Relaxed surfaces of NbWSi (Pnma)

Miller indices refer to the conventional cell with roughly a = 6.7 Å, b = 3.4 Å, c = 8.0 Å. A slab's termination, or an adsorbate's site, needn't be the most stable one. Unless it was free, the lattice is the bulk crystal's, which may come from another functional.

A (210) slab (20 Nb, 20 Si and 20 W atoms), relaxed in r2SCAN:
60
Lattice="8.0652 0 0 0 9.6148 0 0 0 25.6429" pbc="T T F"
Si 0.981 0.442 7.355
Si 3.052 5.25 7.355
Nb 2.562 2.645 7.81
Nb 1.471 7.452 7.81
W 0.59 4.761 8.094
W 3.443 9.568 8.094
Si 5.167 1.732 8.184
W 7.62 2.352 8.202
Si 6.931 6.54 8.184
W 4.478 7.16 8.202
Nb 5.372 4.332 8.491
Nb 6.725 9.139 8.491
Si 1.149 2.951 9.919
Si 2.884 7.759 9.919
Nb 1.325 0.342 10.058
Nb 2.708 5.149 10.058
W 3.586 2.422 10.298
W 0.446 7.23 10.298
W 7.586 4.761 10.418
W 4.511 9.568 10.418
Nb 6.719 1.987 10.767
Nb 5.378 6.795 10.767
Si 5.19 4.189 11.029
Si 6.908 8.997 11.029
Si 2.898 0.657 12.219
Si 1.134 5.464 12.219
Nb 1.322 2.856 12.438
Nb 2.711 7.663 12.438
W 0.491 0.08 12.765
W 3.541 4.888 12.765
W 4.524 2.411 12.877
W 7.574 7.219 12.877
Nb 6.743 4.443 13.205
Nb 5.354 9.251 13.205
Si 6.931 1.835 13.424
Si 5.167 6.643 13.424
Si 2.875 3.11 14.614
Si 1.157 7.917 14.614
Nb 2.687 0.504 14.876
Nb 1.346 5.312 14.876
W 0.479 2.539 15.225
W 3.554 7.346 15.225
W 7.619 0.069 15.345
W 4.479 4.877 15.345
Nb 5.357 2.15 15.584
Nb 6.74 6.958 15.584
Si 6.916 4.348 15.723
Si 5.181 9.155 15.723
Nb 2.693 2.967 17.152
Nb 1.34 7.775 17.152
W 3.588 0.14 17.441
W 0.445 4.947 17.441
Si 1.135 0.759 17.459
W 7.475 2.539 17.549
Si 2.898 5.567 17.459
W 4.622 7.346 17.549
Nb 5.504 4.654 17.833
Nb 6.594 9.462 17.833
Si 5.013 2.05 18.288
Si 7.085 6.857 18.288

A (001) slab (8 Nb, 8 Si and 8 W atoms), relaxed in r2SCAN:
24
Lattice="3.4201 0 0 0 6.757 0 0 0 29.5179" pbc="T T F"
Si 0.855 1.634 7.48
Nb 2.565 6.449 7.662
W 0.855 4.308 8.256
W 2.565 2.472 9.15
Si 2.565 5.024 9.888
Nb 0.855 0.277 10.054
Nb 0.855 3.648 11.441
Si 2.565 1.677 11.568
W 2.565 5.848 12.256
W 0.855 0.947 13.229
Si 0.855 5.119 13.899
Nb 2.565 3.141 14.055
Nb 2.565 6.52 15.463
Si 0.855 1.74 15.619
W 0.855 4.326 16.289
W 2.565 2.47 17.262
Si 2.565 5.055 17.95
Nb 0.855 0.269 18.076
Nb 0.855 3.656 19.464
Si 2.565 1.646 19.63
W 2.565 5.851 20.368
W 0.855 0.93 21.261
Nb 2.565 3.07 21.855
Si 0.855 5.012 22.038

A (101) slab (8 Nb, 8 Si and 8 W atoms), relaxed in r2SCAN:
24
Lattice="3.4201 0 0 0 10.5216 0 0 0 23.977" pbc="T T F"
Si 0.855 8.09 7.276
Nb 2.565 10.065 7.749
Nb 0.855 5.356 8.143
W 2.565 3.028 8.356
Si 0.855 1.215 8.701
W 2.565 7.328 9.029
W 0.855 9.344 9.751
Si 2.565 5.015 10.044
W 0.855 3.248 10.355
Nb 2.565 0.863 10.898
Nb 0.855 6.481 11.363
Si 2.565 8.549 11.413
Si 0.855 1.973 12.564
Nb 2.565 4.04 12.614
Nb 0.855 9.659 13.078
W 2.565 7.274 13.622
Si 0.855 5.507 13.933
W 2.565 1.177 14.226
W 0.855 3.194 14.948
Si 2.565 9.307 15.276
W 0.855 7.494 15.621
Nb 2.565 5.166 15.834
Nb 0.855 0.457 16.228
Si 2.565 2.432 16.701

A (112) slab (20 Nb, 20 Si and 20 W atoms), relaxed in r2SCAN:
60
Lattice="7.5733 0 0 3.089 10.114 0 0 0 25.8786" pbc="T T F"
Si 4.22 1.809 7.29
Si 10.449 9.636 7.462
W 5.676 3.782 7.672
Nb 1.757 1.273 7.984
Si 4.886 6.051 8.033
W 2.593 7.233 8.146
Nb 7.478 6.283 8.242
W 5.019 8.479 8.223
Nb 7.839 9.481 8.316
Si 8.071 3.658 8.369
Nb 3.055 4.234 8.486
W 6.539 1.611 8.692
Si 2.736 0.007 9.895
W 4.129 2.06 9.876
Si 8.794 7.81 10.055
Nb 3.292 9.608 10.241
Nb 5.908 4.401 10.259
W 8.67 5.335 10.439
W 3.566 6.566 10.418
Nb 6.188 7.589 10.573
Nb 1.371 2.381 10.754
Si 3.409 4.156 11.069
Si 6.425 1.875 11.15
W 8.097 9.925 11.183
Si 4.214 8.254 12.23
W 2.576 0.179 12.33
Si 7.256 5.959 12.405
Nb 9.279 7.707 12.649
Nb 4.415 2.526 12.83
W 7.149 3.543 12.886
W 1.969 4.729 12.992
Nb 4.702 5.747 13.049
Nb 7.412 0.566 13.23
Si 1.862 2.314 13.473
W 6.542 8.094 13.549
Si 4.903 0.019 13.649
Si 2.693 6.397 14.728
W 4.11 8.461 14.695
Si 5.709 4.116 14.809
Nb 7.746 5.891 15.125
Nb 2.93 0.684 15.305
W 8.021 2.938 15.439
W 5.552 1.707 15.461
Nb 3.209 3.872 15.62
Nb 8.915 8.778 15.637
Si 0.324 0.463 15.823
W 4.989 6.212 16.003
Si 6.382 8.266 15.984
W 2.578 6.661 17.186
Nb 6.063 4.038 17.393
Si 8.62 4.615 17.509
Nb 1.64 1.989 17.637
Nb 4.368 8.905 17.562
W 6.524 1.04 17.732
W 7.188 9.908 17.656
Si 4.232 2.222 17.846
Nb 7.361 7 17.895
W 3.442 4.491 18.207
Si 9.331 8.751 18.416
Si 4.898 6.464 18.588
